Relaxed structures: amorphous Si81Zn19 oxide

A learned potential made each cell by melting and quenching, and DFT then relaxed it at 0 K.

A cell of the glass, with its volume free (O65Si29Zn7), relaxed in r2SCAN+rVV10:
101
Lattice="11.435 0 0 0 11.435 0 0 0 11.435" pbc="T T T"
O 1.968 5.377 0.087
O 2.426 9.24 0.387
O 5.739 2.539 0.653
O 5.645 5.225 0.765
O 1.576 0.296 0.932
O 1.917 2.957 0.954
Si 6.26 10.449 1.01
O 10.894 1.935 1.123
Si 9.566 2.881 1.146
O 4.758 9.887 1.132
O 4.283 7.305 1.157
Si 3.614 8.792 1.367
Si 1.032 1.697 1.461
Si 2.001 4.505 1.451
O 7.242 9.279 1.479
O 8.258 2.02 1.564
Si 6.66 1.9 1.837
Si 4.663 5.886 1.898
O 6.346 0.326 1.973
O 9.795 4.056 2.228
O 3.417 4.891 2.163
O 0.849 4.783 2.548
Zn 8.546 9.327 2.617
O 3.08 8.682 2.897
O 1.285 1.7 3.069
O 6.266 2.715 3.156
Si 10.904 4.467 3.347
O 5.438 6.135 3.258
O 3.066 11.178 3.645
O 9.792 9.304 3.835
Si 1.858 0.687 4.146
O 10.403 5.832 4.081
O 7.809 5.711 4.237
Si 3.3 9.643 4.158
O 10.975 3.315 4.486
Si 6.227 5.731 4.607
O 0.647 11.175 4.669
Si 6.298 2.737 4.779
O 4.772 9.516 4.784
Si 9.15 6 5.085
O 5.808 4.262 5.168
O 5.108 1.736 5.265
O 2.467 1.559 5.424
O 7.691 2.306 5.376
Si 9.726 8.963 5.39
O 2.286 9.325 5.394
Zn 9.48 2.481 5.46
O 5.982 6.892 5.681
O 9.135 7.488 5.701
Si 0.931 10.082 5.848
Zn 0.802 2.893 6.024
O 11.252 8.918 5.975
Si 3.927 1.312 6.248
O 9.222 4.934 6.326
O 8.978 10.087 6.277
Si 4.966 9.86 6.371
O 10.806 1.595 6.514
O 1.64 4.478 6.53
O 6.463 10.379 6.523
O 4.013 11.181 6.703
O 3.945 5.904 7.026
Si 5.131 6.934 7.088
Zn 3.538 4.142 7.248
O 0.923 10.897 7.24
O 4.694 8.526 7.255
Si 7.781 10.002 7.365
O 3.893 2.272 7.562
Si 0.147 0.86 7.737
O 1.057 6.871 7.732
Si 1.088 5.286 7.834
Si 9.456 4.93 7.949
O 7.671 8.522 7.937
O 1.26 1.931 8.16
O 11.027 4.747 8.228
O 6.21 6.469 8.232
Zn 11.289 8.081 8.189
O 8.704 3.624 8.531
O 7.853 11.073 8.548
O 8.884 6.296 8.6
Si 7.539 7.21 8.85
O 10.146 9.213 8.938
O 10.63 0.421 8.953
Zn 2.829 1.29 8.972
O 2.148 4.736 8.98
Si 10.478 10.493 9.837
Si 8.148 3.189 9.982
O 3.809 6.59 10
Si 7.855 0.027 10.104
O 7.806 1.634 10.092
O 2.861 11.293 10.105
O 6.761 4.019 10.2
Si 3.01 5.251 10.254
O 7.217 7.48 10.394
O 4.073 3.978 10.526
Zn 5.465 7.026 10.622
O 0.397 10.222 10.655
O 9.203 10.862 10.802
O 6.566 10.916 10.915
O 9.257 3.535 11.125
Si 5.532 3.893 11.24
Si 1.871 10.647 11.173

A cell of the glass, with its volume free (O65Si29Zn7), relaxed in r2SCAN+rVV10:
101
Lattice="11.5113 0 0 0 11.5113 0 0 0 11.5113" pbc="T T T"
Si 4.467 1.013 0.108
O 7.316 3.005 0.136
Si 8.898 3.094 0.235
O 3.016 0.279 0.309
O 5.527 11.292 0.264
O 0.784 10.557 0.534
O 8.058 5.857 0.597
O 5.307 8.747 0.619
Zn 5.756 3.621 0.949
O 4.442 2.255 1.117
Zn 2.831 3.754 1.213
Si 1.772 0.029 1.315
O 1.038 1.433 1.643
O 9.292 3.813 1.713
O 4.313 4.829 1.793
Si 8.25 5.045 2.012
Si 5.439 8.625 2.222
O 1.128 3.927 2.444
O 6.857 4.322 2.536
O 5.453 7.051 2.575
O 2.1 10.851 2.755
Si 1.234 2.385 2.928
O 4.069 9.161 2.883
O 6.703 9.381 2.882
Si 4.514 5.831 3.017
Zn 0.074 5.222 3.238
O 8.657 6.059 3.197
O 2.805 2.307 3.354
O 11.091 6.987 3.466
Si 3.384 10.395 3.615
O 4.382 0.157 3.664
O 3.049 6.239 3.673
O 8.959 8.659 3.948
O 5.361 2.58 4.004
Si 9.591 7.172 4.001
O 0.237 1.938 4.108
Si 6.309 3.892 4.067
Si 4.04 1.666 4.166
O 5.302 5.186 4.345
Si 7.458 9.223 4.339
O 10.762 4.279 4.822
O 7.555 3.732 4.984
O 2.985 9.87 5.124
O 7.556 10.684 5.099
Si 2.838 6.367 5.268
O 6.668 8.216 5.271
Si 11.25 2.828 5.363
Zn 8.975 4.777 5.541
O 9.504 6.667 5.585
O 3.458 1.499 5.671
O 1.709 7.535 5.744
O 4.046 7.367 5.859
O 2.642 4.963 5.979
Zn 6.085 6.687 6.027
O 10.044 2.107 6.134
Si 2.957 8.623 6.131
O 0.975 2.991 6.389
O 5.457 0.098 6.477
Si 7.056 11.371 6.484
Zn 11.111 6.836 6.553
O 7.739 1.291 6.824
Si 4.212 0.99 7.006
Si 1.617 4.281 7.092
O 6.368 5.328 7.192
Si 8.94 2.252 7.298
O 8.615 3.887 7.434
O 0.543 5.435 7.446
O 4.641 2.352 7.731
O 3.011 9.012 7.67
O 7.342 10.389 7.727
O 3.303 0.065 7.983
Si 7.292 4.581 8.232
O 11.272 7.766 8.296
O 2.353 3.829 8.425
O 9.548 1.836 8.721
Si 3.1 10.201 8.806
O 6.687 3.248 8.938
Zn 1.212 6.719 8.885
O 8.904 8.747 8.868
Si 5.145 2.826 9.189
Si 7.916 9.991 9.164
O 7.773 5.632 9.381
Si 10.223 8.1 9.5
O 1.686 10.125 9.548
O 2.702 6.15 9.687
O 4.466 4.144 9.846
Si 2.857 4.543 9.825
O 11.211 0.213 9.922
O 4.256 9.886 9.875
O 8.651 11.213 9.908
Si 9.746 0.881 10.002
O 4.824 1.546 10.123
O 6.773 9.49 10.163
O 9.887 6.786 10.378
O 10.951 9.126 10.491
Si 0.416 10.401 10.492
Si 8.789 5.629 10.637
O 9.521 4.191 10.69
O 2.101 3.879 11.048
Si 5.451 9.872 10.984
O 9.619 1.688 11.4

A cell of the glass, with its volume free (O65Si29Zn7), relaxed in r2SCAN+rVV10:
101
Lattice="11.5049 0 0 0 11.5049 0 0 0 11.5049" pbc="T T T"
O 6.836 5.08 0.02
O 9.024 2.58 0.066
O 0.891 7.201 0.256
Zn 10.897 6.327 0.529
Si 3.064 4.465 0.618
O 0.204 9.752 0.635
O 9.239 5.804 0.716
O 10.369 0.396 0.84
O 1.86 0.231 1.099
O 7.622 0.662 1.181
Si 9.096 1.417 1.162
O 6.126 2.817 1.226
Si 0.346 11.207 1.347
O 3.107 5.89 1.407
Si 4.026 7.206 1.441
O 4.799 0.449 1.542
O 3.274 8.695 1.451
Si 6.156 1.28 1.711
O 2.823 3.368 1.769
O 0.342 3.037 2.517
O 9.35 2.156 2.57
O 5.055 7.159 2.679
Zn 3.21 0.231 2.803
O 0.132 11.065 2.94
Si 1.909 3.011 3.069
O 6.298 1.372 3.339
Si 10.564 2.76 3.466
O 2.412 1.658 3.705
O 7.019 3.941 4.213
O 1.892 4.206 4.196
O 3.912 10.643 4.246
O 10.088 4.059 4.285
Si 4.964 6.936 4.283
Si 11.143 0.036 4.397
O 11.008 1.64 4.541
Si 6.875 2.366 4.463
O 3.96 5.712 4.553
O 9.641 10.948 4.668
O 6.428 6.491 4.803
O 8.208 1.671 4.988
Zn 5.383 0.129 5.11
O 4.484 8.221 5.097
Si 2.841 4.853 5.318
Si 7.003 5.114 5.38
Si 3.837 9.632 5.543
O 0.689 11.081 5.484
Si 8.535 0.186 5.595
O 5.649 2.12 5.557
O 7.146 10.908 5.749
Si 9.803 4.437 5.836
O 8.502 5.395 5.876
O 3.578 3.689 6.178
O 2.39 9.329 6.21
O 2.035 5.813 6.345
O 11.047 5.202 6.459
Si 5.04 3.23 6.643
O 6.078 4.484 6.57
O 4.696 10.458 6.632
O 9.476 3.152 6.736
Si 1.254 10.327 6.774
O 9.174 0.489 7.057
Si 0.793 5.625 7.363
O 0.016 9.469 7.368
Zn 6.376 10.445 7.532
Si 9.839 1.859 7.609
O 11.433 1.687 7.667
O 1.788 11.386 7.888
O 4.996 2.45 8.003
O 0.345 6.983 8.112
O 9.399 8.247 8.324
Si 11.016 8.328 8.366
O 1.199 4.545 8.477
O 6.803 9 8.726
Si 0.876 0.925 8.765
O 6.366 0.372 8.998
O 9.224 2.102 9.077
Si 5.487 1.708 9.365
Si 8.18 8.491 9.399
O 1.704 2.148 9.469
Si 1.14 3.63 9.807
O 0.032 0.154 9.868
O 8.817 4.642 9.874
O 11.303 8.778 9.907
O 6.414 2.854 10.115
Si 9.531 3.226 10.189
O 7.989 7.127 10.245
O 4.237 1.45 10.282
O 11.109 3.535 10.309
Zn 6.456 10.405 10.274
O 8.483 9.772 10.424
Zn 10.115 10.673 10.43
O 2.359 9.05 10.554
O 1.893 4.387 11.015
Si 8.217 5.699 10.974
O 4.684 10.167 10.984
Si 0.886 8.666 11.129
O 4.435 4.236 11.332
Si 5.961 3.733 11.398
O 4.608 7.488 11.41
Si 3.777 8.92 11.364
Zn 3.482 0.347 11.501

A cell of the glass, with its volume free (O65Si29Zn7), relaxed in r2SCAN+rVV10:
101
Lattice="11.4868 0 0 0 11.4868 0 0 0 11.4868" pbc="T T T"
O 2.584 9.607 0.291
Si 2.621 7.973 0.492
O 5.273 2.122 0.584
Zn 5.701 7.872 0.655
O 9.674 10.287 0.778
Zn 8.269 9.174 0.895
O 0.616 11.258 0.983
O 3.148 0.656 1.083
Si 10.526 2.672 1.134
O 4.016 7.49 1.112
Si 1.685 4.006 1.296
Si 2.164 10.853 1.252
O 0.643 2.794 1.381
O 3.142 3.318 1.478
O 1.387 7.6 1.488
Si 3.994 1.946 1.561
O 8.07 5.839 1.68
Si 10.614 11.212 1.676
O 10.052 1.244 1.774
O 9.835 3.927 1.883
O 6.812 8.701 2.06
O 10.646 6.498 2.324
Zn 7.027 4.529 2.433
Si 9.447 5.409 2.443
O 1.402 5.101 2.452
Si 0.767 6.587 2.579
O 2.353 10.382 2.788
O 4.645 1.804 3.073
O 10.729 10.671 3.19
O 5.213 4.339 3.37
O 7.191 2.814 3.457
O 5.585 6.838 3.543
Si 6.435 8.229 3.548
Si 5.629 2.783 3.912
O 9.043 5.111 3.994
O 1.063 7.152 4.081
O 5.531 9.386 4.226
O 1.367 0.88 4.294
Si 4.804 5.658 4.289
Si 2.081 10.909 4.286
O 10.653 2.43 4.428
O 3.226 5.834 4.387
O 7.776 7.849 4.363
Zn 8.916 3.105 4.463
Si 10.938 10.261 4.718
O 9.941 9.063 4.993
O 1.007 9.879 4.977
Si 2.344 7.028 5.073
O 3.346 8.293 5.105
O 3.481 10.887 5.089
Si 0.129 1.474 5.203
Si 4.342 9.534 5.317
O 5.451 2.755 5.521
Si 8.564 8.517 5.599
O 10.714 0.092 5.71
O 5.323 5.333 5.793
Zn 9.656 5.488 5.764
O 7.537 9.611 6.172
O 8.761 3.809 6.327
O 11.313 5.27 6.54
O 0.853 1.985 6.555
Si 5.177 3.939 6.633
O 1.981 6.741 6.61
O 8.976 7.285 6.638
O 4.992 9.601 6.792
O 3.727 3.628 7.282
Si 6.484 9.787 7.387
Si 0.69 6.21 7.459
O 9.695 9.488 7.614
Si 9.064 3.296 7.817
O 6.183 4.064 7.87
Zn 10.433 11.11 7.851
O 8.223 1.902 7.962
O 11.341 7.514 7.972
Si 9.821 7.962 7.963
O 6.669 11.256 7.998
Si 0.498 2.194 8.115
O 10.617 3.055 8.209
O 6.707 8.64 8.488
O 0.11 0.754 8.8
Si 3.309 3.378 8.839
Si 7.645 0.702 8.888
O 1.802 2.787 8.87
O 8.507 4.38 8.907
O 1.165 5.552 8.855
Si 6.943 4.657 9.178
O 8.997 7.512 9.283
O 6.674 6.223 9.431
O 8.947 11.408 9.431
O 4.334 2.342 9.571
Si 7.406 7.659 9.552
O 3.449 4.787 9.656
O 6.721 1.269 10.09
Si 2.131 5.635 10.132
Zn 10.219 1.053 10.245
Si 5.652 2.389 10.526
O 6.365 3.851 10.462
O 2.4 7.179 10.558
O 7.177 8.251 11.041
O 10.172 2.66 11.07
O 1.532 4.812 11.388
